Relaxed point defects in Al2SbAs (Pmn21)

Each is one defect in a periodic cell, named by the atoms that it adds and removes. Nearby atoms may have rearranged, and its site needn't be the most stable one. Unless it was free, the lattice is the bulk crystal's, which may come from another functional.

One As vacancy (Al24As11Sb12, charge -3), loosely relaxed in r2SCAN+rVV10:
47
Lattice="0 7.2312 -6.852 0 7.2312 6.852 12.4859 0 0" pbc="T T T"
Sb 0.002 7.785 -4.304
Sb 4.14 7.859 -4.2
Sb 8.348 7.86 -4.197
Al 6.242 6.472 -3.43
Al 2.071 6.469 -3.327
Al 10.418 6.473 -3.324
Al 4.13 10.349 -3.223
Al 8.355 10.348 -3.22
Al 0.001 10.144 -3.034
Sb 6.246 6.523 -0.782
As -0.001 3.07 -0.701
As 4.108 3.055 -0.706
As 8.375 3.062 -0.706
Sb 1.84 6.811 -0.726
Sb 10.659 6.809 -0.72
As 4.194 10.291 -0.721
As 8.292 10.289 -0.718
Al 0.002 9.422 -0.424
Al 0.003 0.672 -0.053
Al 4.074 0.661 0.002
Al 8.421 0.67 0.004
Al 4.124 7.917 -0.034
Al 8.367 7.914 -0.035
Al 6.241 4.049 0.197
Al 2.044 4.246 0.184
Al 10.443 4.246 0.188
Al 1.952 11.04 0.237
Al 10.534 11.045 0.24
Al 6.244 11.315 0.186
Sb 0.001 7.97 2.437
Sb 4.15 7.838 2.643
Sb 8.336 7.842 2.643
As 2.032 4.117 2.69
As 6.244 4.123 2.701
As 10.456 4.116 2.695
As 6.24 11.344 2.702
As 2.106 11.38 2.753
As 10.376 11.382 2.756
Al 1.984 6.495 3.398
Al 6.243 6.474 3.444
Al 10.499 6.495 3.395
Al 4.143 10.311 3.646
Al 8.339 10.315 3.645
Al -0.001 10.308 3.662
Sb 2.031 6.398 6.057
Sb 10.46 6.403 6.052
Sb 6.251 6.59 6.096

One As vacancy (Al24As11Sb12, charge +1), loosely relaxed in r2SCAN+rVV10:
47
Lattice="0 7.2312 -6.852 0 7.2312 6.852 12.4859 0 0" pbc="T T T"
Sb -0.001 7.806 -4.21
Sb 4.159 7.859 -4.209
Sb 8.33 7.861 -4.213
Al 2.098 6.474 -3.387
Al 6.245 6.472 -3.426
Al 10.381 6.47 -3.388
Al 0.007 10.262 -3.285
Al 4.173 10.322 -3.236
Al 8.321 10.321 -3.233
Sb 6.244 6.526 -0.788
Sb 1.971 6.712 -0.753
Sb 10.498 6.697 -0.76
As 0.001 3.089 -0.719
As 4.115 3.09 -0.714
As 8.374 3.084 -0.718
As 4.211 10.271 -0.742
As 8.291 10.274 -0.74
Al 12.46 8.501 -0.196
Al 4.12 0.723 0.01
Al 8.36 0.715 0.007
Al 12.474 0.747 0.003
Al 4.171 7.926 0.008
Al 8.305 7.929 0.011
Al 6.246 4.07 0.197
Al 2.036 4.179 0.216
Al 10.45 4.171 0.214
Al 10.302 11.303 0.247
Al 6.247 11.374 0.235
Al 2.229 11.349 0.252
Sb 12.482 7.947 2.505
Sb 4.184 7.851 2.648
As 2.077 4.147 2.732
As 6.247 4.118 2.693
As 10.417 4.145 2.73
Sb 8.31 7.851 2.653
As 2.088 11.358 2.72
As 6.246 11.356 2.718
As 10.402 11.358 2.717
Al 6.245 6.449 3.446
Al 2.05 6.521 3.374
Al 10.436 6.515 3.385
Al 4.173 10.305 3.643
Al 8.32 10.305 3.642
Al 12.484 10.322 3.648
Sb 2.03 6.533 6.021
Sb 10.449 6.51 6.03
Sb 6.239 6.599 6.078

One As vacancy (Al24As11Sb12, charge -1), relaxed in r2SCAN+rVV10:
47
Lattice="0 7.2312 -6.852 0 7.2312 6.852 12.4859 0 0" pbc="T T T"
Sb 4.147 7.857 -4.245
Sb 8.356 7.859 -4.185
Sb 0.015 8.002 -4.11
Al 2.031 6.455 -3.459
Al 6.245 6.483 -3.449
Al 10.444 6.508 -3.346
Al 4.25 10.34 -3.289
Al 8.41 10.333 -3.197
Al 0.374 10.429 -2.84
As 4.098 3.128 -0.807
Sb 6.164 6.523 -0.805
Sb 1.789 6.805 -0.799
As 4.177 10.287 -0.803
As 8.409 3.016 -0.668
As 0.011 3.087 -0.707
Sb 10.385 6.613 -0.699
As 8.253 10.277 -0.706
Sb 10.523 13.565 -0.685
Al 1.881 11.182 -0.293
Al 4.058 7.934 -0.083
Al 8.426 0.611 0.023
Al 4.129 0.757 -0.034
Al 8.22 7.925 0.018
Al 12.097 8.586 0.014
Al 12.478 0.743 0.069
Al 6.256 4.051 0.161
Al 2.045 4.257 0.156
Al 6.205 11.356 0.2
Al 10.474 4.124 0.326
Al 10.496 10.903 0.276
As 1.992 11.364 2.469
As 2.216 4.219 2.632
Sb 4.203 7.903 2.572
Sb 12.473 7.914 2.615
As 6.334 4.136 2.666
Sb 8.361 7.856 2.679
As 6.25 11.363 2.698
As 10.396 11.394 2.752
As 10.584 4.103 2.864
Al 6.253 6.484 3.416
Al 2.111 6.559 3.373
Al 10.458 6.47 3.514
Al 4.09 10.374 3.521
Al 12.484 10.352 3.646
Al 8.349 10.328 3.677
Sb 2.054 6.584 6.023
Sb 6.244 6.601 6.061

One As vacancy (Al24As11Sb12, charge -2, atomic moments summing to 0.4 μB), loosely relaxed in r2SCAN+rVV10:
47
Lattice="0 7.2312 -6.852 0 7.2312 6.852 12.4859 0 0" pbc="T T T"
Sb 12.481 7.818 -4.261
Sb 4.145 7.864 -4.191
Sb 8.348 7.858 -4.215
Al 6.246 6.472 -3.433
Al 10.413 6.454 -3.36
Al 2.069 6.492 -3.323
Al 4.131 10.345 -3.209
Al 8.325 10.34 -3.238
Al 12.409 10.194 -3.026
Sb 6.243 6.513 -0.788
Sb 2.033 13.618 -0.776
As 4.084 3.075 -0.687
As 8.376 3.055 -0.732
As 12.477 3.072 -0.709
Sb 1.89 6.824 -0.706
Sb 10.631 6.786 -0.745
As 4.221 10.3 -0.713
As 8.29 10.277 -0.743
Al 0.09 9.195 -0.303
Al 0.008 0.686 -0.036
Al 4.066 0.674 0.014
Al 8.415 0.667 -0.01
Al 4.165 7.942 -0.005
Al 8.353 7.907 -0.048
Al 10.534 11.036 0.125
Al 6.238 4.045 0.19
Al 2.007 4.238 0.229
Al 10.433 4.228 0.178
Al 6.26 11.339 0.201
Al 1.98 11.006 0.254
Sb 0.008 7.983 2.45
Sb 8.323 7.854 2.623
As 2.004 4.121 2.747
As 6.228 4.128 2.691
As 10.417 4.135 2.686
Sb 4.157 7.854 2.661
As 6.246 11.348 2.708
As 10.411 11.367 2.673
As 2.109 11.4 2.763
Al 2.006 6.505 3.417
Al 6.246 6.474 3.443
Al 10.471 6.512 3.367
Al 8.357 10.322 3.616
Al 0.013 10.337 3.655
Al 4.146 10.326 3.665
Sb 10.472 6.411 6.025
Sb 6.241 6.601 6.09

One Sb vacancy (Al24As12Sb11, charge +3), relaxed in r2SCAN+rVV10:
47
Lattice="0 7.2312 -6.852 0 7.2312 6.852 12.4859 0 0" pbc="T T T"
Sb 4.142 7.929 -4.25
Sb 8.334 7.926 -4.249
Al 6.236 6.472 -3.425
Al 2.425 6.271 -3.285
Al 10.052 6.271 -3.277
Al 8.289 10.348 -3.164
Al 4.193 10.35 -3.165
Al 12.483 10.814 -3.087
Sb 6.244 6.604 -0.796
Al 0.004 0.739 -0.653
As -0.001 3.143 -0.704
As 4.176 3.125 -0.732
As 8.307 3.122 -0.729
Sb 2.071 6.601 -0.746
Sb 10.417 6.605 -0.737
As 4.17 10.332 -0.704
As 8.313 10.334 -0.701
As 12.483 10.369 -0.695
Al 4.206 0.793 -0.035
Al 8.285 0.79 -0.034
Al 0.002 8.018 -0.017
Al 4.183 7.997 0.008
Al 8.3 7.999 0.011
Al 2.105 4.113 0.193
Al 10.379 4.112 0.193
Al 6.242 4.16 0.214
Al 2.111 11.349 0.212
Al 6.241 11.369 0.222
Al 10.372 11.351 0.216
Sb 4.177 7.851 2.637
Sb 8.307 7.852 2.64
As 2.103 4.087 2.683
As 6.241 4.129 2.7
As 10.376 4.087 2.682
Sb 12.484 7.848 2.654
As 2.071 11.302 2.689
As 10.405 11.304 2.694
As 6.237 11.366 2.698
Al 2.111 6.463 3.421
Al 6.242 6.458 3.441
Al 10.37 6.46 3.423
Al 4.193 10.295 3.638
Al 8.283 10.296 3.641
Al 12.482 10.332 3.661
Sb 2.157 6.571 6.091
Sb 6.245 6.583 6.069
Sb 10.337 6.571 6.094

One Sb vacancy (Al24As12Sb11, charge -3), relaxed in r2SCAN+rVV10:
47
Lattice="0 7.2312 -6.852 0 7.2312 6.852 12.4859 0 0" pbc="T T T"
Sb 3.969 7.786 -4.22
As 10.494 4.334 -4.1
Sb 8.541 7.822 -4.141
Al 1.407 6.554 -3.767
Al 6.25 6.533 -3.467
Al 12.183 9.673 -3.544
Al 11.218 6.953 -3.439
Al 4.058 10.296 -3.307
Al 8.301 10.323 -3.255
Sb 2.013 6.61 -0.99
As 12.45 10.262 -0.861
As 4.134 3.095 -0.761
Sb 6.259 6.619 -0.795
Sb 10.432 6.605 -0.84
As 4.146 10.319 -0.778
As 12.474 3.016 -0.674
As 8.339 3.099 -0.726
As 8.341 10.356 -0.718
Al 4.091 7.952 -0.067
Al 4.137 0.733 -0.008
Al 8.381 7.991 0.02
Al 8.402 0.755 0.07
Al 12.484 7.987 0.052
Al 2.013 11.316 0.147
Al 6.233 4.124 0.167
Al 2.018 4.184 0.162
Al 10.427 4.179 0.214
Al 6.233 11.361 0.182
Al 10.483 11.37 0.249
Al 0.184 0.858 0.789
Sb 4.107 7.819 2.609
As 1.916 4.003 2.666
As 6.188 4.128 2.681
As 10.367 4.167 2.719
Sb 0.024 7.869 2.68
Sb 8.394 7.885 2.694
As 2.052 11.372 2.655
As 6.255 11.373 2.692
Al 6.248 6.502 3.41
Al 2.025 6.356 3.475
Al 10.487 6.482 3.593
Al 4.128 10.335 3.58
Al 8.421 10.416 3.612
Al 12.476 10.339 3.664
Sb 1.999 6.609 6.113
Sb 6.286 6.622 6.072
Sb 10.606 6.686 6.279

One Sb vacancy (Al24As12Sb11, charge +1), loosely relaxed in r2SCAN+rVV10:
47
Lattice="0 7.2312 -6.852 0 7.2312 6.852 12.4859 0 0" pbc="T T T"
Sb 8.443 7.845 -4.214
Sb 4.036 7.853 -4.222
Al 1.659 6.591 -3.669
Al 10.788 6.571 -3.635
Al 6.231 6.475 -3.434
Al 4.177 10.314 -3.22
Al 8.31 10.311 -3.219
Al 0.002 10.718 -3.131
Sb 2.001 6.596 -0.961
Sb 10.473 6.595 -0.94
Sb 6.241 6.593 -0.791
As 4.152 3.118 -0.741
As 8.337 3.112 -0.736
As 4.165 10.298 -0.731
As 8.318 10.303 -0.728
As 12.484 10.315 -0.727
As 0.002 2.902 -0.556
Al 4.176 0.781 0
Al 8.315 0.774 0.005
Al 4.11 7.942 -0.047
Al 8.361 7.949 -0.044
Al 12.484 7.959 0.018
Al 2.042 4.143 0.142
Al 6.245 4.133 0.187
Al 10.446 4.138 0.15
Al 2.1 11.308 0.227
Al 10.384 11.313 0.23
Al 6.24 11.353 0.193
Al 0.013 0.559 0.443
Sb 0.002 7.843 2.647
Sb 4.119 7.883 2.618
Sb 8.368 7.887 2.619
As 2.101 4.13 2.663
As 6.245 4.143 2.689
As 10.387 4.135 2.669
As 1.995 11.39 2.718
As 6.237 11.363 2.681
As 10.478 11.381 2.722
Al 6.242 6.516 3.402
Al 2.061 6.489 3.496
Al 10.424 6.495 3.496
Al 4.129 10.384 3.619
Al 8.343 10.379 3.624
Al 12.484 10.241 3.728
Sb 6.243 6.597 6.054
Sb 2.082 6.567 6.17
Sb 10.42 6.572 6.174

One Sb vacancy (Al24As12Sb11, charge -1), relaxed in r2SCAN+rVV10:
47
Lattice="0 7.2312 -6.852 0 7.2312 6.852 12.4859 0 0" pbc="T T T"
Sb 3.932 7.791 -4.178
Sb 8.559 7.783 -4.173
Al 12.481 10.1 -3.698
Al 1.454 6.438 -3.601
Al 11.028 6.434 -3.595
Al 6.239 6.511 -3.439
Al 4.125 10.288 -3.259
Al 8.359 10.285 -3.259
As 12.481 10.252 -0.986
Sb 2.028 6.621 -0.933
Sb 10.451 6.623 -0.932
Sb 6.241 6.629 -0.778
As 4.144 3.107 -0.744
As 8.34 3.106 -0.74
As 12.483 3.067 -0.652
As 4.145 10.351 -0.746
As 8.333 10.351 -0.745
Al 4.132 0.763 0.041
Al 8.351 0.762 0.045
Al 4.1 7.989 -0.024
Al 8.375 7.99 -0.024
Al 12.483 7.999 -0.001
Al 2.005 11.334 0.144
Al 10.472 11.335 0.144
Al 6.241 4.13 0.172
Al 2.062 4.211 0.171
Al 10.419 4.213 0.174
Al 6.238 11.376 0.19
Al 12.483 1.024 0.886
Sb 0.002 7.857 2.631
As 6.242 4.078 2.683
As 2.089 4.187 2.686
As 10.395 4.194 2.687
Sb 4.129 7.833 2.655
Sb 8.362 7.834 2.654
As 2.034 11.316 2.659
As 10.449 11.312 2.661
As 6.24 11.375 2.69
Al 6.245 6.448 3.413
Al 2.008 6.506 3.596
Al 10.481 6.51 3.593
Al 4.143 10.332 3.605
Al 8.341 10.33 3.608
Al 0.001 10.26 3.679
Sb 6.242 6.621 6.073
Sb 1.908 6.701 6.303
Sb 10.576 6.7 6.299

One Sb vacancy (Al24As12Sb11, charge -2, atomic moments summing to 0.3 μB), relaxed in r2SCAN+rVV10:
47
Lattice="0 7.2312 -6.852 0 7.2312 6.852 12.4859 0 0" pbc="T T T"
Sb 3.941 7.791 -4.199
Sb 8.562 7.796 -4.153
Al 1.381 6.515 -3.697
Al 12.393 9.927 -3.617
Al 6.243 6.53 -3.457
Al 11.075 6.564 -3.515
Al 4.097 10.293 -3.287
Al 8.345 10.302 -3.255
Sb 2.009 6.626 -0.985
Sb 10.438 6.616 -0.872
As 12.468 10.267 -0.917
As 4.138 3.106 -0.756
Sb 6.249 6.624 -0.791
As 4.144 10.34 -0.766
As 8.338 3.102 -0.728
As 8.337 10.356 -0.731
As 12.478 3.036 -0.648
Al 4.092 7.973 -0.061
Al 4.126 0.755 0.017
Al 8.37 7.993 -0.001
Al 12.483 8.002 0.024
Al 8.381 0.756 0.059
Al 2.011 11.333 0.149
Al 6.236 4.129 0.171
Al 2.039 4.209 0.155
Al 10.424 4.196 0.203
Al 6.233 11.374 0.183
Al 10.475 11.355 0.194
Al 0.113 0.934 0.87
Sb 4.123 7.837 2.618
As 2.017 4.114 2.664
As 6.225 4.098 2.684
As 10.392 4.185 2.711
Sb 0.024 7.859 2.654
Sb 8.38 7.852 2.674
As 2.029 11.357 2.661
As 6.242 11.381 2.689
As 10.455 11.395 2.709
Al 6.245 6.474 3.409
Al 2.037 6.435 3.529
Al 10.493 6.498 3.599
Al 4.127 10.343 3.589
Al 8.359 10.361 3.616
Al -0.001 10.286 3.682
Sb 6.26 6.631 6.073
Sb 1.955 6.653 6.19
Sb 10.606 6.699 6.301

One Sb vacancy (Al24As12Sb11, charge -4, atomic moments summing to 0.3 μB), loosely relaxed in r2SCAN+rVV10:
47
Lattice="0 7.2312 -6.852 0 7.2312 6.852 12.4859 0 0" pbc="T T T"
Al 0.062 8.038 -5.996
Sb 3.979 7.792 -4.193
Sb 8.522 7.815 -4.157
Al 1.402 6.714 -3.702
Al 11.235 7.02 -3.6
Al 6.25 6.547 -3.476
Al 12.322 9.575 -3.538
Al 4.082 10.301 -3.292
Al 8.336 10.317 -3.278
Sb 2.026 6.6 -0.938
Sb 10.452 6.603 -0.912
Sb 6.255 6.611 -0.797
As 4.141 10.318 -0.755
As 12.473 10.265 -0.84
As 12.475 2.99 -0.66
As 4.137 3.088 -0.746
As 8.34 3.089 -0.739
As 8.342 10.338 -0.736
Al 4.115 0.726 0.016
Al 4.096 7.948 -0.036
Al 8.398 7.968 -0.011
Al 8.392 0.737 0.051
Al 12.48 7.982 0.053
Al 6.239 4.117 0.167
Al 2.019 4.171 0.19
Al 10.441 4.186 0.199
Al 2.006 11.337 0.191
Al 6.239 11.351 0.18
Al 10.484 11.358 0.237
Sb 4.096 7.844 2.636
As 1.952 4.026 2.692
As 6.21 4.129 2.683
As 10.43 4.11 2.704
Sb 0.003 7.872 2.686
Sb 8.377 7.877 2.661
As 6.252 11.379 2.693
As 2.039 11.451 2.698
As 10.473 11.556 2.734
Al 6.238 6.505 3.406
Al 2.016 6.375 3.5
Al 10.457 6.436 3.54
Al 4.108 10.367 3.591
Al 8.42 10.405 3.597
Al 12.469 10.356 3.672
Sb 1.961 6.627 6.145
Sb 6.26 6.617 6.068
Sb 10.57 6.654 6.2

One Al vacancy (Al23As12Sb12, charge -3), relaxed in r2SCAN+rVV10:
47
Lattice="0 7.2312 -6.852 0 7.2312 6.852 12.4859 0 0" pbc="T T T"
Sb 4.129 7.869 -4.193
Sb 8.356 7.871 -4.19
Sb 0.002 8.13 -4.095
Al 1.949 6.511 -3.475
Al 10.536 6.516 -3.472
Al 6.242 6.503 -3.445
Al 4.094 10.401 -3.293
Al 8.39 10.403 -3.29
Sb 2.037 6.603 -0.808
Sb 6.241 6.595 -0.79
Sb 10.445 6.601 -0.805
As 4.129 10.339 -0.755
As 8.351 10.339 -0.753
As 12.481 10.333 -0.849
As 4.16 3.086 -0.739
As 8.321 3.088 -0.736
As 12.483 3.096 -0.697
Al 4.135 0.733 0.012
Al 8.346 0.735 0.015
Al 4.129 7.989 -0.024
Al 8.353 7.989 -0.023
Al 12.483 8.087 0.041
Al 12.485 0.743 0.128
Al 6.241 4.114 0.199
Al 1.969 11.308 0.214
Al 6.24 11.332 0.16
Al 10.51 11.31 0.218
Al 2.101 4.163 0.277
Al 10.383 4.162 0.28
Sb 4.145 7.876 2.63
Sb 8.344 7.878 2.631
As 2.003 4.06 2.713
As 6.242 4.122 2.695
As 10.483 4.057 2.717
Sb -0.001 7.812 2.682
As 2.081 11.361 2.72
As 6.242 11.382 2.671
As 10.401 11.366 2.725
Al 2.096 6.369 3.405
Al 10.388 6.366 3.407
Al 6.244 6.483 3.394
Al 4.163 10.338 3.62
Al 8.321 10.34 3.623
Al 12.484 10.292 3.662
Sb 2.058 6.569 6.065
Sb 6.243 6.593 6.051
Sb 10.425 6.57 6.068

One Al vacancy (Al23As12Sb12, charge -2, atomic moments summing to 0.5 μB), loosely relaxed in r2SCAN+rVV10:
47
Lattice="0 7.2312 -6.852 0 7.2312 6.852 12.4859 0 0" pbc="T T T"
Sb 4.18 7.88 -4.203
Sb 8.306 7.881 -4.202
Sb 0.001 8.11 -4.176
Al 6.243 6.465 -3.431
Al 2.029 6.565 -3.42
Al 10.455 6.566 -3.42
Al 4.134 10.395 -3.277
Al 8.353 10.396 -3.275
Sb 2.053 6.593 -0.773
Sb 6.242 6.591 -0.789
Sb 10.431 6.592 -0.771
As 12.48 10.304 -0.844
As 4.163 3.081 -0.746
As 8.319 3.083 -0.744
As 12.484 3.128 -0.723
As 4.144 10.333 -0.747
As 8.333 10.331 -0.744
Al 4.151 0.731 0.006
Al 8.329 0.734 0.008
Al 12.483 0.783 0.026
Al 4.141 7.985 -0.017
Al 8.342 7.983 -0.015
Al 12.483 8.056 0.061
Al 6.24 4.119 0.19
Al 1.986 11.3 0.2
Al 6.239 11.341 0.175
Al 10.488 11.3 0.205
Al 2.11 4.136 0.261
Al 10.375 4.136 0.263
Sb 4.099 7.865 2.636
Sb 8.388 7.864 2.638
As 2.004 3.999 2.707
As 10.485 3.998 2.71
As 6.244 4.173 2.683
Sb -0.001 7.84 2.693
As 6.241 11.345 2.681
As 2.055 11.414 2.707
As 10.428 11.414 2.71
Al 2.056 6.35 3.423
Al 10.43 6.347 3.427
Al 6.243 6.532 3.394
Al 4.134 10.347 3.616
Al 8.351 10.347 3.619
Al 0 10.329 3.654
Sb 6.243 6.589 6.047
Sb 2.067 6.569 6.083
Sb 10.414 6.569 6.087

One interstitial As atom (Al24As13Sb12, charge +1), relaxed in r2SCAN+rVV10:
49
Lattice="0 7.2312 -6.852 0 7.2312 6.852 12.4859 0 0" pbc="T T T"
Sb 0.011 7.758 -4.165
Sb 4.075 7.921 -4.249
Sb 8.278 7.855 -4.237
Al 6.136 6.529 -3.508
Al 2.096 6.401 -3.402
Al 10.333 6.478 -3.404
Al 8.422 10.317 -3.269
Al 0.182 10.181 -3.168
Al 4.212 10.339 -3.2
Sb 6.149 6.565 -0.894
Sb 2.07 6.562 -0.772
As 8.408 10.413 -0.792
As 0.102 3.045 -0.703
As 4.237 3.101 -0.732
As 8.414 3.121 -0.714
Sb 10.474 6.588 -0.676
As 0.083 10.333 -0.695
As 4.223 10.303 -0.713
Al 8.168 8.067 -0.237
Al 12.479 0.704 0.026
Al 4.167 0.764 -0.03
Al 8.339 0.762 -0.033
Al 4.144 7.971 0.039
Al 0.067 8.026 0.075
Al 2.158 4.106 0.226
Al 6.326 4.153 0.191
Al 2.164 11.345 0.235
Al 6.291 11.356 0.194
Al 10.484 11.393 0.184
Al 10.532 4.03 0.251
As 8.743 6.244 1.614
Sb 7.51 8.435 2.343
As 10.613 3.882 2.734
As 2.142 4.12 2.717
As 6.314 4.108 2.68
Sb 3.988 7.82 2.672
Sb 12.398 7.888 2.681
As 2.142 11.306 2.715
As 6.259 11.422 2.686
As 10.496 11.393 2.691
Al 10.472 6.267 3.34
Al 6.091 6.437 3.43
Al 1.939 6.435 3.488
Al 4.213 10.297 3.638
Al 0.059 10.332 3.671
Al 8.428 10.502 3.674
Sb 6.257 6.6 6.048
Sb 10.385 6.597 5.973
Sb 2.088 6.564 6.109

One interstitial As atom (Al24As13Sb12, charge +3), loosely relaxed in r2SCAN+rVV10:
49
Lattice="0 7.2312 -6.852 0 7.2312 6.852 12.4859 0 0" pbc="T T T"
Sb 4.161 7.926 -4.235
Sb 8.22 7.925 -4.154
Sb 0.073 7.924 -4.141
Al 2.211 6.367 -3.407
Al 6.099 6.375 -3.4
Al 10.389 6.469 -3.354
Al 0.016 10.447 -3.172
Al 4.135 10.377 -3.205
Al 8.263 10.437 -3.175
Sb 2.007 6.623 -0.807
Sb 6.241 6.619 -0.8
As 4.125 3.142 -0.743
As 8.274 3.133 -0.717
As 12.47 3.14 -0.702
Sb 10.368 6.664 -0.739
As 4.129 10.315 -0.737
As 8.291 10.388 -0.703
As 12.453 10.391 -0.7
Al 0.205 0.768 -0.083
Al 8.093 0.762 -0.076
Al 4.146 0.819 -0.01
Al 4.13 7.986 -0.039
Al 8.281 8.052 0.017
Al 12.454 8.055 0.014
Al 2.075 4.167 0.213
Al 6.193 4.161 0.211
Al 10.362 4.19 0.227
Al 2.075 11.325 0.219
Al 6.183 11.333 0.212
Al 10.372 11.341 0.278
As 10.405 1.436 1.186
Sb 0.02 7.912 2.648
Sb 4.139 7.883 2.592
Sb 8.256 7.915 2.649
As 6.199 4.147 2.686
As 2.074 4.163 2.688
As 2.055 11.321 2.693
As 6.205 11.33 2.685
As 10.372 11.384 2.739
As 10.38 4.205 2.77
Al 2.087 6.496 3.398
Al 6.194 6.484 3.386
Al 10.38 6.622 3.372
Al 4.133 10.306 3.631
Al 8.285 10.357 3.638
Al 12.451 10.353 3.646
Sb 2.174 6.528 6.038
Sb 6.121 6.532 6.021
Sb 10.384 6.613 6.124

One interstitial As atom (Al24As13Sb12, charge -1), loosely relaxed in r2SCAN+rVV10:
49
Lattice="0 7.2312 -6.852 0 7.2312 6.852 12.4859 0 0" pbc="T T T"
Sb 0.029 7.86 -4.218
Sb 4.205 7.865 -4.166
Sb 8.346 7.858 -4.151
Al 10.448 6.439 -3.41
Al 2.096 6.474 -3.432
Al 6.272 6.468 -3.356
Al 4.156 10.341 -3.227
Al 8.312 10.322 -3.15
Al 12.457 10.324 -3.145
As 11.292 9.35 -1.036
As 0.216 11.46 -0.957
Sb 10.262 6.337 -0.767
Sb 2.086 6.553 -0.792
As 8.234 3.034 -0.725
As 12.472 3.047 -0.718
As 4.187 3.156 -0.708
Sb 6.257 6.631 -0.728
As 4.136 10.277 -0.727
As 8.142 10.383 -0.672
Al 12.44 0.685 -0.007
Al 4.136 7.961 0.041
Al 8.37 8.035 0.008
Al 8.207 0.736 0.058
Al 4.21 0.854 0.058
Al 12.393 7.617 0.133
Al 10.325 3.948 0.239
Al 2.081 4.104 0.204
Al 6.247 4.181 0.235
Al 10.341 11.29 0.183
Al 6.116 11.356 0.242
Al 2.246 11.436 0.285
As 2.085 4.097 2.672
As 6.244 4.137 2.721
As 10.377 4.096 2.711
Sb 0.024 7.794 2.74
Sb 4.171 7.862 2.67
Sb 8.358 7.855 2.653
As 10.422 11.329 2.676
As 6.239 11.368 2.73
As 2.106 11.346 2.752
Al 6.261 6.482 3.447
Al 2.126 6.414 3.485
Al 10.396 6.427 3.499
Al 8.334 10.311 3.628
Al 12.481 10.298 3.631
Al 4.188 10.32 3.666
Sb 6.163 6.563 6.09
Sb 10.263 6.6 6.13
Sb 2.162 6.701 6.116

One interstitial As atom (Al24As13Sb12, charge -3), loosely relaxed in r2SCAN+rVV10:
49
Lattice="0 7.2312 -6.852 0 7.2312 6.852 12.4859 0 0" pbc="T T T"
Sb 0.13 7.778 -4.258
Sb 4.038 7.774 -4.255
Sb 8.328 8.007 -4.279
Al 6.234 6.629 -3.458
Al 10.42 6.626 -3.457
Al 2.082 6.249 -3.428
Al 8.324 10.59 -3.43
Al 8.328 3.447 -3.227
Al 3.89 10.169 -3.15
Al 0.269 10.167 -3.144
As 8.325 10.337 -0.855
As 8.323 3.106 -0.762
Sb 2.076 6.506 -0.783
Sb 6.258 6.597 -0.815
Sb 10.39 6.59 -0.814
As 4.238 3.078 -0.718
As 12.406 3.077 -0.722
As 0.045 10.255 -0.67
As 4.116 10.258 -0.679
Al 4.178 0.716 -0.059
Al 8.324 0.734 -0.083
Al 12.471 0.714 -0.063
Al -0.001 7.911 0.031
Al 4.159 7.914 0.026
Al 2.077 4.006 0.145
Al 8.323 8.016 0.105
Al 6.269 11.355 0.14
Al 10.378 11.357 0.14
Al 2.083 11.299 0.262
Al 6.356 4.182 0.421
Al 10.296 4.173 0.421
As 8.326 5.319 1.853
As 2.076 4.158 2.644
Sb 4.287 7.764 2.66
Sb 12.352 7.759 2.662
As 2.085 11.147 2.74
As 6.188 11.526 2.654
As 10.463 11.525 2.652
Sb 8.315 8.301 2.751
As 5.876 3.868 2.85
As 10.767 3.861 2.856
Al 6.471 6.302 3.253
Al 10.166 6.298 3.253
Al 2.078 6.487 3.392
Al 12.4 10.246 3.639
Al 4.253 10.251 3.639
Sb 6.259 6.555 5.943
Sb 10.387 6.553 5.942
Sb 2.083 6.527 6.046

One interstitial As atom (Al24As13Sb12, charge +2, atomic moments summing to 0.4 μB), relaxed in r2SCAN+rVV10:
49
Lattice="0 7.2312 -6.852 0 7.2312 6.852 12.4859 0 0" pbc="T T T"
As 10.358 8.214 -5.405
Sb 4.15 7.929 -4.22
Sb 0.281 7.968 -4.128
Sb 7.978 7.987 -4.129
Al 10.396 6.527 -3.476
Al 2.23 6.349 -3.334
Al 6.054 6.342 -3.335
Al 4.139 10.396 -3.205
Al 0.016 10.462 -3.192
Al 8.261 10.479 -3.193
Sb 10.38 6.63 -0.832
As 4.134 3.118 -0.722
As 12.481 3.147 -0.74
As 8.272 3.158 -0.749
Sb 2.059 6.615 -0.745
Sb 6.209 6.623 -0.747
As 4.135 10.343 -0.734
As 8.29 10.365 -0.72
As 12.468 10.368 -0.718
Al 8.135 0.822 -0.052
Al 0.138 0.81 -0.042
Al 4.141 0.781 -0.008
Al 4.134 8.024 0.006
Al 8.309 8.02 -0.023
Al 12.451 8.023 -0.02
Al 10.378 4.131 0.193
Al 2.071 4.153 0.212
Al 6.199 4.159 0.209
Al 10.378 11.333 0.222
Al 2.073 11.358 0.208
Al 6.2 11.353 0.205
Sb 4.129 7.897 2.627
Sb 8.277 7.937 2.621
Sb 12.482 7.932 2.625
As 2.078 4.191 2.692
As 6.194 4.2 2.689
As 10.384 4.206 2.724
As 2.074 11.327 2.687
As 6.194 11.321 2.683
As 10.379 11.415 2.689
Al 10.375 6.591 3.345
Al 2.063 6.522 3.404
Al 6.205 6.531 3.4
Al 4.132 10.302 3.649
Al 8.298 10.386 3.621
Al 12.46 10.383 3.629
Sb 2.117 6.562 6.041
Sb 6.167 6.559 6.036
Sb 10.382 6.589 6.081
